Relaxed structures from a DFT study of a free-standing 0.46 nm thick (111) film of Mo (Im-3m); 5 atomic layers

They can include metastable forms, forms that only their symmetry keeps from distorting, and reference structures, such as a clean host or a free molecule. Many lattices were held, and may come from another functional.

A film (5 Mo atoms), relaxed in PBEsol:
5
Lattice="4.4605 0 0 2.2303 3.8629 0 0 0 18.6" pbc="T T F"
Mo 2.23 1.288 7.766
Mo 0 0 8.466
Mo 4.461 2.575 9.3
Mo 2.23 1.288 10.134
Mo 0 0 10.834

A film (5 Mo atoms), relaxed in r2SCAN:
5
Lattice="4.4605 0 0 2.2303 3.8629 0 0 0 18.6" pbc="T T F"
Mo 2.23 1.288 7.747
Mo 0 0 8.455
Mo 4.461 2.575 9.3
Mo 2.23 1.288 10.145
Mo 0 0 10.853
